Relaxed structures: Pm-3m Ca3PN(110) on I-42d CuGaS2(101)

3 cells of Ca3PN(110) on 3 of CuGaS2(101), with [1-10] along [11-1]; the film is strained by +2.9% and −3.1% in the plane and +0.7% along its normal. The learned potential PET-MAD placed the film on the substrate, for up to three pairs of terminations. DFT then relaxed up to 6 Å on each side of the interface, with the rest of the substrate held and the rest of the film rigid, and the same atoms of each slab alone.

The interface (63 Ca, 30 Cu, 30 Ga, 21 N, 21 P and 60 S atoms), relaxed in r2SCAN+rVV10:
225
Lattice="-2.6528 5.8653 0 -13.2638 -5.8653 0 0 0 60.48" pbc="T T F"
S -14.59 -0.834 7.138
S -9.284 -0.834 7.138
S -3.979 -0.834 7.138
S -11.998 -3.13 8.125
S -9.345 2.735 8.125
S -4.04 2.735 8.125
Ga -13.644 0.771 8.263
Ga -8.339 0.771 8.263
Ga -3.034 0.771 8.263
Ga -10.619 -1.472 8.817
Ga -5.313 -1.472 8.817
Ga -2.661 4.394 8.817
S -11.863 0.371 9.546
S -6.557 0.371 9.546
S -1.252 0.371 9.546
Cu -13.165 -3.69 10.006
Cu -10.512 2.175 10.006
Cu -5.207 2.175 10.006
S -14.603 -1.992 10.648
S -9.297 -1.992 10.648
S -6.644 3.873 10.648
Cu -13.297 -0.219 11.229
Cu -7.991 -0.219 11.229
Cu -2.686 -0.22 11.229
S -11.937 -4.296 11.841
S -9.284 1.569 11.841
S -3.979 1.569 11.841
Ga -10.611 -2.533 12.43
Ga -7.958 3.332 12.43
Ga -2.653 3.332 12.43
S -11.94 -0.767 13.021
S -6.634 -0.767 13.021
S -3.982 5.098 13.021
Ga -13.264 -4.866 13.613
Ga -10.611 0.999 13.613
Ga -5.306 0.999 13.613
S -9.285 -3.099 14.207
S -6.632 2.767 14.207
S -1.326 2.767 14.207
Cu -13.264 -1.333 14.796
Cu -7.958 -1.333 14.796
Cu -5.306 4.532 14.796
S -14.588 0.433 15.387
S -9.282 0.433 15.387
S -3.977 0.433 15.387
Cu -10.611 -3.666 15.979
Cu -7.958 2.199 15.979
Cu -2.653 2.199 15.979
S -11.937 -1.901 16.568
S -6.632 -1.901 16.568
S -3.979 3.964 16.568
Ga -10.611 -0.134 17.162
Ga -5.306 -0.134 17.162
Ga -2.653 5.732 17.162
S -11.94 1.633 17.753
S -6.634 1.633 17.753
S -1.329 1.633 17.753
Ga -13.264 -2.466 18.345
Ga -7.958 -2.466 18.345
Ga -5.306 3.399 18.345
S -14.59 -0.699 18.938
S -9.285 -0.699 18.938
S -3.979 -0.699 18.938
Cu -13.264 1.066 19.528
Cu -7.958 1.066 19.528
Cu -2.653 1.066 19.528
S -11.935 -3.033 20.119
S -9.282 2.832 20.119
S -3.977 2.832 20.119
Cu -10.611 -1.267 20.711
Cu -5.306 -1.267 20.711
Cu -2.653 4.599 20.711
S -11.937 0.499 21.3
S -6.632 0.499 21.3
S -1.326 0.499 21.3
Ga -13.264 -3.599 21.894
Ga -10.611 2.266 21.894
Ga -5.306 2.266 21.894
S -14.593 -1.833 22.485
S -9.287 -1.833 22.485
S -6.634 4.032 22.485
Ga -13.264 -0.067 23.076
Ga -7.958 -0.067 23.076
Ga -2.653 -0.067 23.076
S -11.937 -4.165 23.67
S -9.285 1.701 23.67
S -3.979 1.701 23.67
Cu -10.611 -2.4 24.26
Cu -7.958 3.466 24.26
Cu -2.653 3.466 24.26
S -11.923 -0.641 24.839
S -3.981 5.233 24.833
S -6.614 -0.62 24.875
Cu -13.223 -4.782 25.464
Cu -10.583 1.097 25.464
Cu -5.305 1.166 25.465
S -9.256 -2.989 25.983
S -1.312 2.86 25.98
S -6.6 2.988 26.005
Ga -7.944 -1.255 26.63
Ga -13.291 -1.222 26.582
Ga -2.646 -1.079 26.645
S -9.19 0.57 27.204
S -14.628 0.464 27.254
S -3.973 0.675 27.255
Ga -10.555 -3.705 27.745
Ga -7.791 2.308 27.784
Ga -2.623 2.515 27.813
S -11.902 -1.902 28.314
Cu -10.938 0.092 28.418
S -3.961 4.327 28.39
S -6.648 -1.891 28.539
Cu -5.519 0.02 28.734
S -12.155 1.528 29.607
S -6.697 1.73 29.634
S -1.585 2.128 29.729
Cu -0.901 -0.006 30.136
Cu -7.56 -1.339 30.532
Ca -13.566 -1.18 30.543
Cu -5.126 -2.001 30.581
Ca -4.269 2.768 30.742
Ca -9.431 1.278 30.937
Cu -12.666 -4.421 31.544
Ca -10.284 -2.296 31.487
N -8.473 -0.628 31.976
N -12.599 -2.596 32.137
P -2.78 5.229 32.189
Ca -6.151 0.432 32.403
N -3.952 1.362 32.449
Ca -1.715 2.336 32.663
P -7.642 3.202 32.662
P -11.713 1.304 32.83
Ca -3.045 -0.616 33.332
Ca -7.707 -2.245 33.808
Ca -13.033 -0.963 33.887
Ca -11.673 -3.812 34.05
Ca -9.203 0.566 34.066
Ca -4.475 2.3 34.41
N -5.188 4.264 35.48
Ca -2.97 5.313 35.464
N -14.019 0.383 35.582
N -9.638 2.313 35.602
Ca -7.484 3.373 35.582
P -6.268 0.342 35.692
P -1.644 2.377 35.689
P -10.517 -1.59 35.803
Ca -11.807 1.377 35.832
Ca -12.055 -4.005 37.276
Ca -7.634 -2.049 37.276
Ca -13.382 -1.072 37.276
Ca -3.213 -0.094 37.276
Ca -8.96 0.883 37.276
Ca -4.539 2.838 37.276
N -12.718 -2.538 38.948
Ca -10.508 -1.561 38.948
N -8.297 -0.583 38.948
Ca -6.086 0.395 38.948
P -11.834 1.372 38.948
N -3.876 1.372 38.948
Ca -1.665 2.35 38.948
P -7.413 3.327 38.948
P -2.991 5.282 38.948
Ca -12.055 -4.005 40.62
Ca -7.634 -2.049 40.62
Ca -13.382 -1.072 40.62
Ca -3.213 -0.094 40.62
Ca -8.96 0.883 40.62
Ca -4.539 2.838 40.62
P -10.508 -1.561 42.291
N -14.045 0.394 42.291
P -6.086 0.395 42.291
Ca -11.834 1.372 42.291
N -9.623 2.35 42.291
P -1.665 2.35 42.291
Ca -7.413 3.327 42.291
N -5.202 4.305 42.291
Ca -2.991 5.282 42.291
Ca -12.055 -4.005 43.963
Ca -7.634 -2.049 43.963
Ca -13.382 -1.072 43.963
Ca -3.213 -0.094 43.963
Ca -8.96 0.883 43.963
Ca -4.539 2.838 43.963
N -12.718 -2.538 45.635
Ca -10.508 -1.561 45.635
N -8.297 -0.583 45.635
Ca -6.086 0.395 45.635
P -11.834 1.372 45.635
N -3.876 1.372 45.635
Ca -1.665 2.35 45.635
P -7.413 3.327 45.635
P -2.991 5.282 45.635
Ca -12.055 -4.005 47.306
Ca -7.634 -2.049 47.306
Ca -13.382 -1.072 47.306
Ca -3.213 -0.094 47.306
Ca -8.96 0.883 47.306
Ca -4.539 2.838 47.306
P -10.502 -1.59 48.857
P -6.081 0.366 48.857
P -1.66 2.321 48.857
N -14.036 0.375 48.994
Ca -11.846 1.406 48.981
N -9.615 2.33 48.994
Ca -7.425 3.362 48.981
N -5.194 4.285 48.994
Ca -3.004 5.317 48.981
Ca -13.235 -1.394 50.31
Ca -8.814 0.561 50.31
Ca -4.393 2.516 50.31
Ca -11.916 -4.296 50.951
Ca -7.495 -2.341 50.951
Ca -3.073 -0.386 50.951
P -11.749 1.188 52.085
P -7.328 3.143 52.085
P -2.907 5.098 52.085
N -12.751 -2.474 52.291
Ca -10.428 -1.733 52.273
N -8.33 -0.519 52.291
Ca -6.006 0.222 52.273
N -3.909 1.436 52.291
Ca -1.585 2.177 52.273
Ca -13.529 -0.733 53.407
Ca -9.108 1.222 53.407
Ca -4.687 3.178 53.407

The strained slab of Pm-3m Ca3PN(110) alone (63 Ca, 21 N and 21 P atoms), relaxed in r2SCAN+rVV10:
105
Lattice="-2.6528 5.8653 0 -13.2638 -5.8653 0 0 0 35.84" pbc="T T F"
Ca -13.568 -0.685 6.801
Ca -9.148 1.272 6.801
Ca -4.725 3.225 6.8
N -12.783 -2.438 7.901
Ca -10.458 -1.71 7.945
N -8.364 -0.483 7.899
N -3.943 1.472 7.901
Ca -6.041 0.251 7.951
Ca -1.621 2.211 7.959
P -11.78 1.22 8.101
P -7.359 3.175 8.1
P -2.937 5.13 8.099
Ca -11.945 -4.285 9.256
Ca -7.522 -2.325 9.259
Ca -3.101 -0.373 9.255
Ca -13.252 -1.372 9.891
Ca -8.847 0.578 9.889
Ca -4.424 2.531 9.891
N -14.059 0.387 11.201
Ca -11.874 1.424 11.231
N -9.64 2.342 11.202
Ca -7.452 3.375 11.229
N -5.218 4.297 11.201
Ca -3.029 5.328 11.225
P -10.521 -1.583 11.315
P -6.104 0.37 11.312
P -1.679 2.327 11.311
Ca -12.082 -3.987 12.906
Ca -7.66 -2.032 12.906
Ca -13.408 -1.055 12.906
Ca -3.239 -0.077 12.906
Ca -8.987 0.9 12.906
Ca -4.565 2.856 12.906
N -12.745 -2.521 14.578
Ca -10.534 -1.543 14.578
N -8.323 -0.566 14.578
Ca -6.113 0.412 14.578
P -11.861 1.389 14.578
N -3.902 1.389 14.578
Ca -1.692 2.367 14.578
P -7.439 3.344 14.578
P -3.018 5.299 14.578
Ca -12.082 -3.987 16.25
Ca -7.66 -2.032 16.25
Ca -13.408 -1.055 16.25
Ca -3.239 -0.077 16.25
Ca -8.987 0.9 16.25
Ca -4.565 2.856 16.25
P -10.534 -1.543 17.922
N -14.071 0.412 17.922
P -6.113 0.412 17.922
Ca -11.861 1.389 17.922
N -9.65 2.367 17.922
P -1.692 2.367 17.922
Ca -7.439 3.344 17.922
N -5.229 4.322 17.922
Ca -3.018 5.299 17.922
Ca -12.082 -3.987 19.593
Ca -7.66 -2.032 19.593
Ca -13.408 -1.055 19.593
Ca -3.239 -0.077 19.593
Ca -8.987 0.9 19.593
Ca -4.565 2.856 19.593
N -12.745 -2.521 21.265
Ca -10.534 -1.543 21.265
N -8.323 -0.566 21.265
Ca -6.113 0.412 21.265
P -11.861 1.389 21.265
N -3.902 1.389 21.265
Ca -1.692 2.367 21.265
P -7.439 3.344 21.265
P -3.018 5.299 21.265
Ca -12.082 -3.987 22.937
Ca -7.66 -2.032 22.937
Ca -13.408 -1.055 22.937
Ca -3.239 -0.077 22.937
Ca -8.987 0.9 22.937
Ca -4.565 2.856 22.937
P -10.528 -1.572 24.487
P -6.107 0.383 24.487
P -1.686 2.338 24.487
N -14.063 0.392 24.624
Ca -11.872 1.424 24.611
N -9.642 2.347 24.624
Ca -7.451 3.379 24.611
N -5.22 4.302 24.624
Ca -3.03 5.334 24.611
Ca -13.262 -1.377 25.94
Ca -8.841 0.578 25.94
Ca -4.419 2.534 25.94
Ca -11.943 -4.279 26.581
Ca -7.521 -2.324 26.581
Ca -3.1 -0.369 26.581
P -11.776 1.205 27.715
P -7.355 3.161 27.715
P -2.933 5.116 27.715
N -12.778 -2.457 27.921
Ca -10.454 -1.716 27.904
N -8.357 -0.502 27.921
Ca -6.033 0.239 27.904
N -3.935 1.453 27.921
Ca -1.611 2.194 27.904
Ca -13.556 -0.715 29.038
Ca -9.134 1.24 29.038
Ca -4.713 3.195 29.038

The interface (63 Ca, 30 Cu, 30 Ga, 21 N, 21 P and 60 S atoms), relaxed in r2SCAN+rVV10:
225
Lattice="-2.6528 5.8653 0 -13.2638 -5.8653 0 0 0 60.48" pbc="T T F"
S -12.258 1.563 6.949
S -6.952 1.563 6.949
S -1.647 1.563 6.949
Cu -13.337 -5.598 7.503
Cu -10.684 0.267 7.503
Cu -5.378 0.267 7.503
Cu -13.569 -3.011 8.155
Cu -8.263 -3.011 8.155
Cu -5.611 2.854 8.155
S -14.495 -0.915 8.455
S -9.19 -0.915 8.455
S -3.884 -0.915 8.455
Ga -13.179 0.956 8.906
Ga -7.873 0.956 8.906
Ga -2.568 0.956 8.906
S -11.903 -3.18 9.612
S -9.251 2.685 9.612
S -3.945 2.685 9.612
Ga -10.619 -1.379 10.201
Ga -5.313 -1.379 10.201
Ga -2.66 4.486 10.201
S -11.946 0.38 10.786
S -6.64 0.38 10.786
S -1.335 0.38 10.786
Cu -13.263 -3.727 11.363
Cu -10.61 2.138 11.363
Cu -5.305 2.138 11.363
S -14.588 -1.967 11.962
S -9.282 -1.967 11.962
S -6.629 3.899 11.962
Cu -13.264 -0.2 12.554
Cu -7.958 -0.2 12.554
Cu -2.653 -0.2 12.554
S -11.937 -4.301 13.143
S -9.285 1.565 13.143
S -3.979 1.565 13.143
Ga -10.611 -2.533 13.737
Ga -7.958 3.332 13.737
Ga -2.653 3.332 13.737
S -11.94 -0.767 14.328
S -6.634 -0.767 14.328
S -3.982 5.098 14.328
Ga -13.264 -4.866 14.92
Ga -10.611 0.999 14.92
Ga -5.306 0.999 14.92
S -9.285 -3.099 15.514
S -6.632 2.767 15.514
S -1.326 2.767 15.514
Cu -13.264 -1.333 16.103
Cu -7.958 -1.333 16.103
Cu -5.306 4.532 16.103
S -14.588 0.433 16.694
S -9.282 0.433 16.694
S -3.977 0.433 16.694
Cu -10.611 -3.666 17.286
Cu -7.958 2.199 17.286
Cu -2.653 2.199 17.286
S -11.937 -1.901 17.875
S -6.632 -1.901 17.875
S -3.979 3.964 17.875
Ga -10.611 -0.134 18.469
Ga -5.306 -0.134 18.469
Ga -2.653 5.732 18.469
S -11.94 1.633 19.06
S -6.634 1.633 19.06
S -1.329 1.633 19.06
Ga -13.264 -2.466 19.652
Ga -7.958 -2.466 19.652
Ga -5.306 3.399 19.652
S -14.59 -0.699 20.245
S -9.285 -0.699 20.245
S -3.979 -0.699 20.245
Cu -13.264 1.066 20.835
Cu -7.958 1.066 20.835
Cu -2.653 1.066 20.835
S -11.935 -3.033 21.426
S -9.282 2.832 21.426
S -3.977 2.832 21.426
Cu -10.611 -1.267 22.018
Cu -5.306 -1.267 22.018
Cu -2.653 4.599 22.018
S -11.937 0.499 22.607
S -6.632 0.499 22.607
S -1.326 0.499 22.607
Ga -13.264 -3.599 23.201
Ga -10.611 2.266 23.201
Ga -5.306 2.266 23.201
S -14.593 -1.833 23.792
S -9.287 -1.833 23.792
S -6.634 4.032 23.792
Ga -7.948 -0.089 24.349
Ga -13.264 -0.059 24.415
Ga -2.635 -0.068 24.376
S -3.914 1.731 24.937
S -11.969 -4.157 24.988
S -9.275 1.662 24.979
Cu -10.659 -2.382 25.543
Cu -7.94 3.407 25.628
Cu -2.561 3.45 25.694
S -6.58 -0.603 26.109
S -3.933 5.26 26.119
S -11.953 -0.634 26.187
Cu -5.206 1.108 26.674
Cu -13.337 -4.63 26.797
Cu -10.541 1.116 26.859
S -9.241 -2.956 27.217
S -6.419 2.939 27.252
S -1.45 2.865 27.619
Ga -7.974 -1.192 27.802
Ga -2.607 -0.968 27.916
Ga -13.288 -1.251 28.014
Ga -8.367 2.405 28.143
S -11.868 -5.245 28.42
S -4.023 0.684 28.549
S -9.262 0.449 28.686
Ga -10.305 -3.682 29.221
S -6.503 -1.883 29.506
Ga -2.818 2.434 29.638
S -11.93 -1.837 29.679
S -4.026 4.409 29.707
Ca -12.833 -4.438 30.94
Ca -4.291 -0.617 31.04
Ca -8.699 -2.305 31.298
Ca -12.293 0.241 31.732
P -2.451 1.774 31.911
Ca -8.249 2.271 32.025
N -10.504 1.714 32.444
N -14.838 -0.165 32.456
N -6.234 3.659 32.501
Ca -3.848 4.738 32.5
P -6.923 -0.388 32.806
P -11.165 -2.348 32.969
Ca -14.038 -2.041 33.572
Ca -5.236 1.884 33.595
Ca -9.728 0.029 33.881
Ca -12.238 -4.752 34.307
Ca -8.487 -2.984 34.328
Ca -4.375 -1.262 34.364
N -13.579 -3.193 35.694
N -4.713 0.735 35.691
Ca -2.486 1.666 35.722
N -9.164 -1.199 35.814
Ca -7.027 -0.112 35.774
Ca -11.427 -2.035 35.857
P -3.888 4.643 35.886
P -12.625 0.784 36.139
P -8.378 2.672 36.087
Ca -12.925 -4.609 37.437
Ca -8.503 -2.654 37.437
Ca -14.251 -1.677 37.437
Ca -4.082 -0.699 37.437
Ca -9.83 0.278 37.437
Ca -5.409 2.233 37.437
P -11.377 -2.166 39.109
N -14.914 -0.21 39.109
P -6.956 -0.21 39.109
Ca -12.704 0.767 39.109
N -10.493 1.745 39.109
P -2.535 1.745 39.109
Ca -8.282 2.722 39.109
N -6.072 3.7 39.109
Ca -3.861 4.677 39.109
Ca -12.925 -4.609 40.781
Ca -8.503 -2.654 40.781
Ca -14.251 -1.677 40.781
Ca -4.082 -0.699 40.781
Ca -9.83 0.278 40.781
Ca -5.409 2.233 40.781
N -13.588 -3.143 42.453
Ca -11.377 -2.166 42.453
N -9.166 -1.188 42.453
Ca -6.956 -0.21 42.453
P -12.704 0.767 42.453
N -4.745 0.767 42.453
Ca -2.535 1.745 42.453
P -8.282 2.722 42.453
P -3.861 4.677 42.453
Ca -12.925 -4.609 44.124
Ca -8.503 -2.654 44.124
Ca -14.251 -1.677 44.124
Ca -4.082 -0.699 44.124
Ca -9.83 0.278 44.124
Ca -5.409 2.233 44.124
P -11.377 -2.166 45.796
N -14.914 -0.21 45.796
P -6.956 -0.21 45.796
Ca -12.704 0.767 45.796
N -10.493 1.745 45.796
P -2.535 1.745 45.796
Ca -8.282 2.722 45.796
N -6.072 3.7 45.796
Ca -3.861 4.677 45.796
Ca -12.925 -4.609 47.468
Ca -8.503 -2.654 47.468
Ca -14.251 -1.677 47.468
Ca -4.082 -0.699 47.468
Ca -9.83 0.278 47.468
Ca -5.409 2.233 47.468
P -12.698 0.738 49.018
P -8.277 2.693 49.018
P -3.856 4.648 49.018
Ca -11.389 -2.131 49.142
Ca -6.968 -0.176 49.142
Ca -2.547 1.779 49.142
N -13.579 -3.163 49.155
N -9.158 -1.208 49.155
N -4.737 0.748 49.155
Ca -12.778 -4.931 50.471
Ca -8.357 -2.976 50.471
Ca -3.936 -1.021 50.471
Ca -14.112 -1.969 51.112
Ca -9.691 -0.014 51.112
Ca -5.269 1.942 51.112
P -11.293 -2.349 52.247
P -6.871 -0.394 52.247
P -2.45 1.561 52.247
Ca -12.624 0.594 52.435
Ca -8.202 2.55 52.435
Ca -3.781 4.505 52.435
N -14.947 -0.146 52.452
N -10.526 1.809 52.452
N -6.105 3.764 52.452
Ca -13.072 -4.27 53.569
Ca -8.651 -2.315 53.569
Ca -4.23 -0.36 53.569
